Relaxed surfaces of Rh (Amm2)

Miller indices refer to the conventional cell with roughly a = 34.6 Å, b = 2.7 Å, c = 13.9 Å. A slab's termination, or an adsorbate's site, needn't be the most stable one. Unless it was free, the lattice is the bulk crystal's, which may come from another functional.

A (111) slab (Rh184), relaxed in r2SCAN with the first 82 atoms held:
184
Lattice="7.1018 0 0 0.507 34.7396 0 0 0 27.18" pbc="T T F"
Rh 5.499 32.258 11.242
Rh 1.999 5.887 11.301
Rh 3.514 3.657 11.423
Rh 4.992 1.506 11.545
Rh 6.055 16.871 11.549
Rh 4.534 21.272 11.59
Rh 3.014 25.673 11.632
Rh 0.477 14.651 11.674
Rh 1.485 30.072 11.671
Rh 1.998 12.452 11.8
Rh 3.518 10.237 11.925
Rh 5.038 8.017 12.049
Rh 0.477 19.045 12.008
Rh 6.055 23.444 12.049
Rh 4.528 27.863 12.09
Rh 2.992 32.247 12.127
Rh 6.572 5.811 12.177
Rh 0.978 3.603 12.3
Rh 2.485 1.384 12.422
Rh 3.521 16.804 12.425
Rh 5.043 14.584 12.55
Rh 1.998 21.201 12.466
Rh 0.472 25.601 12.506
Rh 6.066 29.985 12.549
Rh 6.563 12.38 12.675
Rh 0.983 10.171 12.801
Rh 2.507 7.957 12.927
Rh 5.043 18.979 12.884
Rh 3.518 23.371 12.924
Rh 6.09 34.14 12.869
Rh 4.021 5.723 13.049
Rh 1.999 27.765 12.965
Rh 0.528 32.16 13.016
Rh 5.559 3.556 13.181
Rh 0.021 1.336 13.314
Rh 0.983 16.737 13.301
Rh 6.563 21.14 13.342
Rh 2.506 14.521 13.426
Rh 5.038 25.547 13.383
Rh 3.514 29.952 13.424
Rh 4.027 12.314 13.551
Rh 5.548 10.097 13.676
Rh 7.066 7.896 13.802
Rh 2.506 18.909 13.76
Rh 0.983 23.303 13.8
Rh 6.572 27.708 13.843
Rh 1.492 5.688 13.928
Rh 4.992 32.058 13.869
Rh 3.007 3.457 14.051
Rh 4.485 1.307 14.173
Rh 5.548 16.671 14.176
Rh 4.027 21.072 14.218
Rh 7.072 14.451 14.301
Rh 2.507 25.473 14.259
Rh 0.978 29.872 14.299
Rh 1.491 12.252 14.428
Rh 3.011 10.037 14.552
Rh 7.072 18.846 14.636
Rh 4.531 7.817 14.677
Rh 5.548 23.244 14.676
Rh 4.021 27.663 14.718
Rh 6.065 5.611 14.805
Rh 2.485 32.047 14.755
Rh 0.471 3.403 14.928
Rh 1.978 1.184 15.05
Rh 3.014 16.604 15.053
Rh 1.491 21.001 15.093
Rh 7.066 25.401 15.133
Rh 4.536 14.384 15.177
Rh 5.559 29.785 15.176
Rh 6.056 12.18 15.303
Rh 0.476 9.972 15.428
Rh 4.536 18.779 15.512
Rh 5.583 33.94 15.497
Rh 2 7.757 15.554
Rh 3.011 23.171 15.551
Rh 1.492 27.565 15.593
Rh 7.123 31.96 15.643
Rh 3.514 5.523 15.676
Rh 5.052 3.356 15.808
Rh 6.616 1.136 15.941
Rh 0.476 16.537 15.928
Rh 4.565 17.193 7.325
Rh 6.051 14.978 7.435
Rh 0.457 12.775 7.551
Rh 1.974 10.565 7.674
Rh 3.508 8.348 7.805
Rh 6.056 19.369 7.766
Rh 5.005 6.148 7.938
Rh 6.49 3.987 8.064
Rh 2.066 17.135 8.125
Rh 3.552 14.911 8.228
Rh 0.468 21.538 8.218
Rh 5.063 12.73 8.345
Rh 6.586 10.524 8.469
Rh 1.002 8.316 8.597
Rh 3.558 19.313 8.561
Rh 2.507 6.108 8.71
Rh 1.988 23.707 8.673
Rh 4.003 3.913 8.844
Rh 6.658 17.078 8.869
Rh 5.551 1.751 9.032
Rh 1.038 14.864 8.999
Rh 5.074 21.459 9.002
Rh 2.546 12.659 9.121
Rh 3.503 25.883 9.133
Rh 4.068 10.462 9.247
Rh 1.043 19.248 9.331
Rh 5.583 8.27 9.376
Rh 7.107 6.059 9.508
Rh 6.592 23.63 9.46
Rh 1.488 3.829 9.618
Rh 5.016 28.07 9.602
Rh 2.998 1.71 9.848
Rh 4.036 17.003 9.813
Rh 2.556 21.408 9.785
Rh 1 25.79 9.916
Rh 5.564 14.809 9.958
Rh 6.554 30.208 10.047
Rh 7.072 12.596 10.075
Rh 1.493 10.382 10.199
Rh 4.079 23.565 10.245
Rh 3.016 8.173 10.322
Rh 5.569 19.152 10.283
Rh 6.608 34.321 10.283
Rh 2.516 27.974 10.374
Rh 4.537 5.965 10.464
Rh 0.971 32.365 10.481
Rh 6.07 3.782 10.573
Rh 0.537 1.559 10.655
Rh 1.48 16.937 10.689
Rh 7.087 21.322 10.735
Rh 5.588 25.733 10.701
Rh 2.993 14.713 10.821
Rh 4.007 30.166 10.83
Rh 4.508 12.504 10.943
Rh 6.03 10.289 11.071
Rh 0.444 8.084 11.193
Rh 2.996 19.116 11.155
Rh 1.507 23.489 11.193
Rh 7.115 27.897 11.162
Rh 2.016 14.348 16.019
Rh 6.017 20.946 16.027
Rh 4.52 25.345 15.984
Rh 3.033 29.7 16.026
Rh 3.536 12.124 16.142
Rh 5.051 9.907 16.264
Rh 2.01 18.686 16.349
Rh 6.577 7.711 16.39
Rh 1.011 5.493 16.522
Rh 0.428 23.105 16.482
Rh 6.035 27.506 16.452
Rh 4.529 31.808 16.522
Rh 2.955 33.97 16.464
Rh 2.501 3.282 16.61
Rh 5.086 16.475 16.709
Rh 4.059 1.203 16.832
Rh 6.599 14.273 16.793
Rh 3.51 20.86 16.808
Rh 1.019 12.073 16.923
Rh 1.948 25.264 16.926
Rh 0.458 29.651 16.893
Rh 2.539 9.864 17.048
Rh 6.594 18.635 17.127
Rh 4.072 7.625 17.17
Rh 5.584 5.441 17.299
Rh 5.017 23.038 17.266
Rh 7.595 33.843 17.264
Rh 7.082 3.271 17.416
Rh 3.466 27.416 17.389
Rh 2.01 31.795 17.428
Rh 1.004 20.792 17.59
Rh 6.534 25.199 17.72
Rh 4.985 29.54 17.849
Rh 2.515 22.958 18.05
Rh 5.045 33.805 18.098
Rh 0.961 27.33 18.185
Rh 6.513 31.706 18.357
Rh 4.029 25.117 18.509
Rh 2.464 29.477 18.629
Rh 5.562 27.262 18.971
Rh 3.971 31.611 19.065
Rh 7.058 29.401 19.419
Rh 1.472 31.457 19.861

A (211) slab (Rh184), relaxed in r2SCAN with the first 69 atoms held:
184
Lattice="7.1018 0 0 1.0139 35.0381 0 0 0 24.6353" pbc="T T F"
Rh 6.066 29.333 10.391
Rh 6.563 20.453 10.519
Rh 1.999 27.088 10.64
Rh 1.978 0.426 10.726
Rh 0.471 2.648 10.771
Rh 6.065 4.859 10.814
Rh 2.506 18.198 10.768
Rh 4.531 7.068 10.851
Rh 3.011 9.292 10.894
Rh 1.491 11.509 10.935
Rh 5.038 24.845 10.89
Rh 7.072 13.712 10.974
Rh 5.548 15.935 11.016
Rh 7.63 31.467 11.02
Rh 6.09 33.453 11.023
Rh 0.983 22.577 11.138
Rh 3.514 29.234 11.262
Rh 4.027 20.32 11.387
Rh 6.572 26.966 11.512
Rh 6.616 0.311 11.611
Rh 5.052 2.535 11.645
Rh 7.072 18.069 11.637
Rh 3.514 4.706 11.676
Rh 2 6.943 11.722
Rh 0.476 9.16 11.762
Rh 6.056 11.372 11.803
Rh 4.536 13.58 11.843
Rh 2.507 24.706 11.759
Rh 3.014 15.802 11.885
Rh 4.992 31.302 11.864
Rh 5.548 22.452 12.007
Rh 0.978 29.089 12.128
Rh 1.491 20.184 12.255
Rh 4.021 26.855 12.38
Rh 3.978 0.218 12.465
Rh 2.5 2.371 12.505
Rh 4.536 17.937 12.506
Rh 0.985 4.605 12.55
Rh 6.559 6.816 12.59
Rh 5.041 9.021 12.629
Rh 7.066 24.569 12.625
Rh 3.52 11.241 12.671
Rh 1.999 13.451 12.712
Rh 2.485 31.224 12.746
Rh 0.476 15.67 12.753
Rh 3.011 22.313 12.875
Rh 5.559 28.937 12.996
Rh 6.056 20.057 13.124
Rh 1.492 26.692 13.245
Rh 1.471 0.03 13.331
Rh 7.066 2.252 13.376
Rh 5.558 4.463 13.419
Rh 1.999 17.802 13.374
Rh 4.024 6.672 13.456
Rh 2.504 8.895 13.499
Rh 0.984 11.113 13.54
Rh 4.531 24.449 13.496
Rh 6.565 13.316 13.58
Rh 5.041 15.538 13.621
Rh 7.123 31.071 13.625
Rh 5.583 33.056 13.628
Rh 7.577 22.18 13.743
Rh 3.007 28.838 13.867
Rh 3.52 19.924 13.992
Rh 6.065 26.569 14.117
Rh 6.565 17.673 14.242
Rh 7.123 34.953 14.216
Rh 4.545 2.139 14.25
Rh 3.007 4.309 14.281
Rh 5.049 27.66 7.341
Rh 4.999 1.054 7.379
Rh 3.484 3.213 7.426
Rh 1.988 5.407 7.468
Rh 0.465 7.61 7.506
Rh 6.049 9.819 7.545
Rh 5.587 18.758 7.467
Rh 4.527 12.027 7.588
Rh 3.009 14.228 7.632
Rh 1.012 25.35 7.552
Rh 1.532 16.452 7.665
Rh 4.036 23.139 7.792
Rh 6.574 29.733 7.894
Rh 7.068 20.865 8.024
Rh 2.524 27.466 8.101
Rh 2.507 0.929 8.181
Rh 0.989 3.075 8.195
Rh 6.589 5.306 8.246
Rh 3.067 18.583 8.235
Rh 5.067 7.505 8.288
Rh 3.55 9.708 8.33
Rh 5.57 25.252 8.327
Rh 2.029 11.926 8.37
Rh 0.512 14.136 8.407
Rh 6.106 16.354 8.436
Rh 6.581 33.836 8.416
Rh 0.977 31.895 8.5
Rh 1.499 22.974 8.564
Rh 4.006 29.596 8.675
Rh 4.528 20.75 8.759
Rh 7.123 27.356 8.855
Rh 0.027 0.749 8.959
Rh 5.6 2.984 8.96
Rh 4.075 5.173 9.036
Rh 0.552 18.499 8.98
Rh 2.554 7.39 9.066
Rh 1.037 9.6 9.113
Rh 6.614 11.804 9.146
Rh 3.057 25.112 9.106
Rh 5.106 14.02 9.181
Rh 3.597 16.213 9.218
Rh 5.532 31.638 9.232
Rh 6.086 22.872 9.339
Rh 3.973 33.658 9.261
Rh 1.511 29.486 9.479
Rh 2.031 20.607 9.594
Rh 4.541 27.232 9.813
Rh 4.528 0.674 9.875
Rh 3.022 2.819 9.922
Rh 5.06 18.344 9.921
Rh 1.506 5.019 9.971
Rh 7.083 7.229 10.006
Rh 5.567 9.442 10.045
Rh 7.579 24.967 10.041
Rh 4.043 11.657 10.085
Rh 2.532 13.876 10.133
Rh 2.967 31.578 10.133
Rh 0.994 16.096 10.153
Rh 3.521 22.71 10.275
Rh 1.475 6.534 14.305
Rh 7.05 8.753 14.346
Rh 5.532 10.966 14.386
Rh 4.02 13.181 14.427
Rh 1.996 24.302 14.354
Rh 2.509 15.421 14.478
Rh 4.477 30.891 14.452
Rh 5.039 22.044 14.594
Rh 7.565 28.66 14.7
Rh 0.973 19.78 14.835
Rh 3.489 26.416 15.035
Rh 4.417 34.86 15.068
Rh 1.944 1.977 15.163
Rh 0.443 4.206 15.211
Rh 5.999 6.394 15.247
Rh 4.008 17.512 15.157
Rh 4.482 8.593 15.291
Rh 2.967 10.805 15.33
Rh 6.531 24.137 15.292
Rh 1.932 30.807 15.331
Rh 1.453 13.026 15.375
Rh 7.076 15.232 15.399
Rh 2.466 21.897 15.525
Rh 4.974 28.494 15.656
Rh 5.497 19.63 15.782
Rh 1.932 34.718 15.844
Rh 1.003 26.243 15.881
Rh 6.545 1.88 15.954
Rh 5.033 4.065 15.99
Rh 3.489 6.271 16.022
Rh 1.52 17.374 16.006
Rh 1.967 8.487 16.064
Rh 0.454 10.698 16.1
Rh 6.047 12.924 16.145
Rh 4.018 24.032 16.067
Rh 4.55 15.148 16.21
Rh 6.536 30.623 16.163
Rh 5.05 32.692 16.217
Rh 7.053 21.751 16.305
Rh 2.441 28.426 16.392
Rh 2.987 19.524 16.526
Rh 5.551 26.141 16.606
Rh 4.051 1.75 16.735
Rh 6.082 17.241 16.731
Rh 6.543 34.579 16.667
Rh 2.519 3.94 16.766
Rh 0.993 6.181 16.813
Rh 6.578 8.39 16.848
Rh 1.479 23.871 16.839
Rh 5.052 10.593 16.881
Rh 3.568 12.818 16.908
Rh 3.985 30.502 16.92
Rh 2.067 14.964 16.963
Rh 4.505 21.642 17.076
Rh 7.049 28.254 17.152
Rh 7.567 19.346 17.301

A (311) slab (Rh184), relaxed in r2SCAN with the first 80 atoms held:
184
Lattice="7.1018 0 0 1.5209 35.5301 0 0 0 26.6092" pbc="T T F"
Rh 0.984 18.384 11.124
Rh 0.472 7.092 11.249
Rh 4.028 16.105 11.205
Rh 2.485 0.269 11.491
Rh 6.055 9.287 11.45
Rh 1.542 31.791 11.491
Rh 4.528 29.547 11.568
Rh 7.104 33.771 11.639
Rh 0.978 2.482 11.698
Rh 4.534 11.498 11.655
Rh 3.521 24.994 11.732
Rh 7.586 27.266 11.651
Rh 6.561 22.728 11.815
Rh 6.572 4.683 11.903
Rh 3.013 13.699 11.857
Rh 2.505 20.448 11.896
Rh 5.55 18.189 11.981
Rh 5.038 6.884 12.103
Rh 1.49 15.91 12.061
Rh 3.518 9.098 12.308
Rh 6.006 31.565 12.321
Rh 0.021 0.089 12.365
Rh 1.992 29.338 12.422
Rh 1.998 11.307 12.512
Rh 5.034 27.092 12.51
Rh 5.559 2.305 12.562
Rh 8.08 24.794 12.586
Rh 7.579 13.501 12.713
Rh 4.025 22.526 12.67
Rh 4.021 4.467 12.752
Rh 3.013 17.99 12.836
Rh 7.07 20.258 12.753
Rh 6.055 15.714 12.917
Rh 2.507 6.695 12.962
Rh 0.983 8.904 13.165
Rh 3.499 31.422 13.195
Rh 6.006 35.464 13.21
Rh 6.573 29.123 13.277
Rh 3.007 2.078 13.408
Rh 6.563 11.106 13.367
Rh 5.545 24.61 13.445
Rh 2.506 26.866 13.36
Rh 1.489 22.33 13.526
Rh 1.492 4.302 13.617
Rh 5.043 13.305 13.569
Rh 4.534 20.061 13.609
Rh 7.579 17.797 13.693
Rh 7.066 6.505 13.818
Rh 3.521 15.519 13.774
Rh 5.548 8.701 14.019
Rh 4.021 28.96 14.137
Rh 8.137 31.205 14.06
Rh 3.499 35.213 14.06
Rh 4.027 10.912 14.224
Rh 7.079 26.679 14.22
Rh 6.597 33.185 14.208
Rh 0.471 1.895 14.267
Rh 3.014 24.407 14.301
Rh 2.506 13.113 14.426
Rh 6.055 22.142 14.384
Rh 6.065 4.097 14.472
Rh 5.043 17.602 14.55
Rh 1.998 19.861 14.465
Rh 0.983 15.324 14.63
Rh 4.531 6.298 14.672
Rh 3.011 8.512 14.877
Rh 5.499 30.978 14.89
Rh 8.137 35.033 14.934
Rh 1.485 28.752 14.991
Rh 5.052 1.719 15.131
Rh 1.491 10.721 15.081
Rh 4.528 26.506 15.079
Rh 3.518 21.94 15.239
Rh 7.573 24.207 15.155
Rh 3.514 3.881 15.321
Rh 7.072 12.915 15.282
Rh 6.563 19.671 15.322
Rh 2.506 17.404 15.405
Rh 2 6.109 15.531
Rh 5.548 15.128 15.486
Rh 4.468 10.266 7.321
Rh 2.988 12.444 7.512
Rh 6.482 3.471 7.57
Rh 1.492 14.647 7.716
Rh 5 5.635 7.76
Rh 3.543 7.873 7.919
Rh 7.103 16.869 7.93
Rh 1.997 10.082 8.102
Rh 5.545 1.115 8.214
Rh 3.988 3.303 8.339
Rh 7.591 12.288 8.282
Rh 2.511 5.51 8.519
Rh 6.096 14.47 8.483
Rh 1.011 7.716 8.721
Rh 4.604 16.689 8.707
Rh 1.484 18.961 8.686
Rh 6.585 9.9 8.859
Rh 3.014 0.977 8.99
Rh 5.081 12.111 9.049
Rh 1.477 3.078 9.077
Rh 5.016 30.122 9.139
Rh 2.069 32.422 9.098
Rh 3.573 14.315 9.242
Rh 8.134 27.873 9.241
Rh 7.613 34.292 9.159
Rh 7.105 5.312 9.297
Rh 2.096 16.527 9.443
Rh 3.002 21.029 9.427
Rh 7.075 23.357 9.405
Rh 5.592 7.507 9.487
Rh 6.084 18.792 9.454
Rh 0.525 0.698 9.781
Rh 4.036 9.687 9.77
Rh 6.512 32.081 9.771
Rh 2.523 29.935 9.872
Rh 6.063 2.912 10.024
Rh 2.506 11.908 9.978
Rh 5.574 27.702 10.023
Rh 1.474 25.403 10.092
Rh 4.528 5.08 10.234
Rh 1 14.113 10.184
Rh 3.569 18.604 10.218
Rh 7.581 20.885 10.165
Rh 4.553 23.109 10.173
Rh 3.013 7.282 10.424
Rh 6.575 16.307 10.356
Rh 1.465 9.489 10.624
Rh 4.02 32.031 10.637
Rh 4.972 0.519 10.676
Rh 3.076 27.416 10.72
Rh 7.118 29.728 10.658
Rh 7.043 11.693 10.819
Rh 6.027 25.236 10.83
Rh 3.483 2.669 10.875
Rh 2.048 22.954 10.901
Rh 5.528 13.885 11.02
Rh 5.072 20.665 10.974
Rh 1.973 4.88 11.054
Rh 0.479 8.301 15.698
Rh 6.06 28.519 15.822
Rh 3.036 30.856 15.752
Rh 5.531 34.939 15.764
Rh 2.493 1.539 15.94
Rh 6.062 10.508 15.903
Rh 2 26.294 15.893
Rh 5.06 24.006 15.977
Rh 8.488 32.795 16.045
Rh 4.556 12.735 16.111
Rh 0.979 21.735 16.076
Rh 1.009 3.722 16.157
Rh 4.014 19.484 16.16
Rh 6.583 5.938 16.338
Rh 7.024 17.194 16.311
Rh 3.056 14.913 16.355
Rh 5.05 8.127 16.505
Rh 3.074 34.667 16.503
Rh 4.654 32.7 16.557
Rh 7.085 1.383 16.722
Rh 3.559 10.36 16.667
Rh 7.463 30.591 16.695
Rh 2.509 23.808 16.832
Rh 6.542 26.05 16.83
Rh 3.469 28.32 16.764
Rh 5.582 3.554 16.91
Rh 2.034 12.568 16.864
Rh 5.526 21.537 17.003
Rh 4.093 5.713 17.094
Rh 7.635 14.755 17.11
Rh 4.536 16.983 17.074
Rh 1.439 19.254 17.082
Rh 4.992 30.347 17.389
Rh 8.063 28.118 17.527
Rh 4.017 25.881 17.605
Rh 7.007 23.626 17.736
Rh 2.026 16.809 17.827
Rh 6.029 19.108 17.829
Rh 3.018 21.315 17.819
Rh 2.439 30.169 18.144
Rh 5.534 27.912 18.279
Rh 1.489 25.642 18.376
Rh 7.57 21.164 18.548
Rh 4.483 23.428 18.465
Rh 3.516 18.851 18.579
Rh 1.974 23.206 19.232

A (102) slab (Rh92), relaxed in r2SCAN with the first 37 atoms held:
92
Lattice="2.6834 0 0 1.3417 35.3346 0 0 0 28.0369" pbc="T T F"
Rh 1.342 0.039 11.445
Rh 2.683 19.709 11.428
Rh 1.342 30.942 11.533
Rh 2.683 26.478 11.645
Rh 1.342 6.364 11.796
Rh 1.342 22.02 11.754
Rh 2.683 8.647 12.068
Rh 1.342 10.959 12.399
Rh 1.342 2.514 12.571
Rh 1.342 33.397 12.632
Rh 2.683 13.257 12.728
Rh 2.683 28.941 12.729
Rh 1.342 24.486 12.838
Rh 1.342 15.563 13.05
Rh 2.683 17.867 13.379
Rh 2.683 0.515 13.705
Rh 1.342 20.165 13.707
Rh 2.683 31.389 13.814
Rh 1.342 26.937 13.923
Rh 2.683 6.789 14.007
Rh 2.683 22.478 14.03
Rh 1.342 9.092 14.348
Rh 2.683 11.386 14.677
Rh 2.683 2.978 14.774
Rh 2.683 33.845 14.905
Rh 1.342 13.707 15.003
Rh 1.342 29.392 15.009
Rh 2.683 24.945 15.117
Rh 2.683 16.015 15.331
Rh 1.342 18.325 15.657
Rh 1.342 0.986 15.98
Rh 2.683 20.624 15.986
Rh 1.342 31.854 16.098
Rh 1.342 7.297 16.246
Rh 2.683 27.391 16.204
Rh 1.342 22.937 16.31
Rh 2.683 9.587 16.637
Rh 1.342 5.614 7.281
Rh 2.683 7.817 7.555
Rh 1.342 10.067 7.911
Rh 1.342 1.507 8.113
Rh 2.683 12.37 8.225
Rh 1.342 32.417 8.205
Rh 2.683 27.982 8.313
Rh 1.342 23.513 8.423
Rh 1.342 14.654 8.553
Rh 2.683 16.944 8.874
Rh 1.342 34.876 9.102
Rh 1.342 19.246 9.184
Rh 2.683 30.442 9.22
Rh 1.342 25.992 9.327
Rh 2.683 5.954 9.431
Rh 2.683 21.525 9.45
Rh 1.342 8.242 9.822
Rh 2.683 10.518 10.149
Rh 2.683 1.986 10.242
Rh 2.683 32.952 10.366
Rh 1.342 12.815 10.463
Rh 1.342 28.487 10.471
Rh 1.342 4.139 10.632
Rh 2.683 24.038 10.577
Rh 2.683 15.116 10.791
Rh 1.342 17.421 11.115
Rh 1.342 11.891 16.937
Rh 1.342 3.393 17.015
Rh 1.342 34.326 17.153
Rh 2.683 14.189 17.267
Rh 2.683 29.847 17.271
Rh 1.342 25.39 17.393
Rh 2.683 5.509 17.524
Rh 1.342 16.492 17.597
Rh 2.683 18.794 17.924
Rh 1.342 21.083 18.24
Rh 2.683 1.367 18.265
Rh 2.683 32.295 18.347
Rh 2.683 7.851 18.54
Rh 1.342 27.842 18.455
Rh 2.683 23.41 18.569
Rh 1.342 10.086 18.862
Rh 2.683 12.376 19.19
Rh 2.683 3.738 19.352
Rh 1.342 14.666 19.511
Rh 2.683 34.732 19.482
Rh 1.342 30.324 19.593
Rh 2.683 25.887 19.715
Rh 2.683 16.958 19.837
Rh 1.342 19.256 20.164
Rh 1.342 1.818 20.442
Rh 2.683 21.538 20.473
Rh 1.342 32.757 20.521
Rh 2.683 28.342 20.616
Rh 1.342 23.843 20.749

A (304) slab (Rh184), relaxed in r2SCAN with the first 107 atoms held:
184
Lattice="2.6834 0 0 1.3417 72.3692 0 0 0 30.6736" pbc="T T F"
Rh 2.683 29.595 11.585
Rh 1.342 42.891 11.565
Rh 2.683 2.607 11.697
Rh 2.683 45.208 11.739
Rh 1.342 63.568 11.849
Rh 1.342 36.584 11.897
Rh 1.342 47.511 11.851
Rh 2.683 49.839 11.943
Rh 1.342 25.177 12.112
Rh 1.342 52.164 12.054
Rh 2.683 54.492 12.162
Rh 2.683 70.55 12.178
Rh 1.342 56.809 12.272
Rh 2.683 32.148 12.436
Rh 2.683 59.14 12.378
Rh 1.342 6.998 12.722
Rh 1.342 39.063 12.722
Rh 1.342 66.122 12.695
Rh 2.683 9.323 12.845
Rh 1.342 0.723 13.015
Rh 1.342 11.637 12.955
Rh 1.342 27.715 12.964
Rh 2.683 41.226 12.966
Rh 2.683 13.979 13.061
Rh 1.342 16.308 13.169
Rh 2.683 61.698 13.224
Rh 2.683 18.638 13.275
Rh 2.683 34.717 13.27
Rh 1.342 20.958 13.386
Rh 2.683 23.291 13.489
Rh 1.342 68.662 13.544
Rh 1.342 3.276 13.846
Rh 1.342 30.267 13.809
Rh 2.683 43.558 13.9
Rh 1.342 45.856 13.955
Rh 2.683 37.229 14.148
Rh 2.683 48.19 14.066
Rh 2.683 64.241 14.073
Rh 1.342 50.508 14.176
Rh 2.683 25.846 14.338
Rh 2.683 52.835 14.279
Rh 1.342 55.16 14.388
Rh 1.342 71.21 14.399
Rh 2.683 57.478 14.499
Rh 1.342 59.812 14.601
Rh 1.342 32.825 14.654
Rh 2.683 7.715 14.903
Rh 2.683 66.787 14.923
Rh 2.683 39.799 15.035
Rh 1.342 10.031 15.077
Rh 2.683 1.407 15.235
Rh 2.683 12.335 15.189
Rh 2.683 28.391 15.187
Rh 1.342 14.663 15.281
Rh 2.683 16.987 15.392
Rh 1.342 62.37 15.45
Rh 1.342 19.316 15.5
Rh 1.342 35.373 15.516
Rh 2.683 21.633 15.61
Rh 1.342 23.964 15.716
Rh 2.683 69.34 15.774
Rh 2.683 30.946 16.033
Rh 2.683 3.886 16.06
Rh 1.342 44.19 16.06
Rh 2.683 46.516 16.183
Rh 1.342 6.049 16.305
Rh 1.342 48.83 16.293
Rh 1.342 64.908 16.302
Rh 1.342 37.916 16.353
Rh 2.683 51.172 16.399
Rh 1.342 53.5 16.507
Rh 1.342 26.521 16.562
Rh 2.683 55.83 16.613
Rh 2.683 71.91 16.608
Rh 1.342 58.151 16.724
Rh 2.683 60.484 16.827
Rh 2.683 33.485 16.882
Rh 1.342 67.46 17.147
Rh 1.342 8.382 17.238
Rh 1.342 40.469 17.184
Rh 2.683 10.68 17.293
Rh 1.342 13.014 17.404
Rh 1.342 29.064 17.411
Rh 1.342 2.053 17.486
Rh 2.683 15.332 17.514
Rh 1.342 17.658 17.617
Rh 2.683 19.983 17.726
Rh 2.683 36.034 17.737
Rh 2.683 63.039 17.676
Rh 1.342 22.302 17.837
Rh 2.683 24.635 17.94
Rh 1.342 70.018 17.992
Rh 2.683 44.907 18.241
Rh 1.342 31.611 18.261
Rh 1.342 4.623 18.373
Rh 1.342 47.224 18.415
Rh 2.683 49.527 18.527
Rh 2.683 65.584 18.525
Rh 2.683 38.6 18.573
Rh 1.342 51.855 18.619
Rh 2.683 54.18 18.73
Rh 2.683 27.193 18.788
Rh 1.342 56.508 18.838
Rh 2.683 0.197 18.854
Rh 2.683 58.825 18.949
Rh 1.342 34.164 19.112
Rh 1.342 61.156 19.054
Rh 2.683 1.129 7.375
Rh 2.683 69.144 7.869
Rh 1.342 5.889 8.308
Rh 2.683 8.13 8.463
Rh 1.342 10.376 8.579
Rh 2.683 71.685 8.569
Rh 2.683 12.697 8.665
Rh 1.342 26.343 8.651
Rh 1.342 14.996 8.766
Rh 2.683 17.305 8.882
Rh 1.342 19.64 8.992
Rh 2.683 21.903 9.111
Rh 1.342 67.314 9.171
Rh 1.342 1.888 9.433
Rh 1.342 28.898 9.439
Rh 2.683 4.077 9.579
Rh 2.683 24.458 9.849
Rh 2.683 62.86 9.757
Rh 1.342 69.878 9.974
Rh 1.342 31.439 10.281
Rh 2.683 65.434 10.437
Rh 2.683 6.352 10.59
Rh 1.342 8.676 10.649
Rh 2.683 38.365 10.645
Rh 2.683 11.021 10.74
Rh 2.683 0.026 10.822
Rh 2.683 27.041 10.759
Rh 1.342 13.327 10.861
Rh 2.683 15.646 10.955
Rh 1.342 17.967 11.064
Rh 1.342 33.987 11.131
Rh 1.342 61.001 11.051
Rh 2.683 20.29 11.179
Rh 1.342 22.642 11.262
Rh 2.683 67.973 11.355
Rh 2.683 9.141 19.343
Rh 2.683 41.071 19.395
Rh 2.683 68.111 19.358
Rh 1.342 11.404 19.493
Rh 2.683 2.754 19.576
Rh 2.683 13.689 19.585
Rh 1.342 16.026 19.694
Rh 2.683 29.756 19.677
Rh 1.342 43.23 19.67
Rh 2.683 18.34 19.803
Rh 1.342 20.662 19.909
Rh 1.342 36.717 19.929
Rh 1.342 63.721 19.876
Rh 2.683 22.993 20.025
Rh 1.342 25.283 20.147
Rh 2.683 70.676 20.166
Rh 2.683 32.309 20.408
Rh 1.342 45.576 20.566
Rh 2.683 47.902 20.608
Rh 1.342 50.234 20.715
Rh 1.342 39.195 20.815
Rh 2.683 52.547 20.839
Rh 1.342 66.262 20.79
Rh 1.342 27.851 20.884
Rh 1.342 54.866 20.938
Rh 2.683 57.188 21.052
Rh 1.342 59.506 21.148
Rh 2.683 34.856 21.253
Rh 2.683 61.842 21.258
Rh 1.342 68.821 21.461
Rh 1.342 41.646 21.685
Rh 2.683 37.322 22.11
Rh 2.683 64.38 22.062
Rh 2.683 46.355 22.662
Rh 1.342 48.615 22.808
Rh 2.683 39.83 22.944
Rh 2.683 50.895 22.907
Rh 1.342 53.228 23.022
Rh 2.683 55.537 23.126
Rh 1.342 57.863 23.236
Rh 2.683 60.159 23.339
Rh 1.342 62.473 23.389
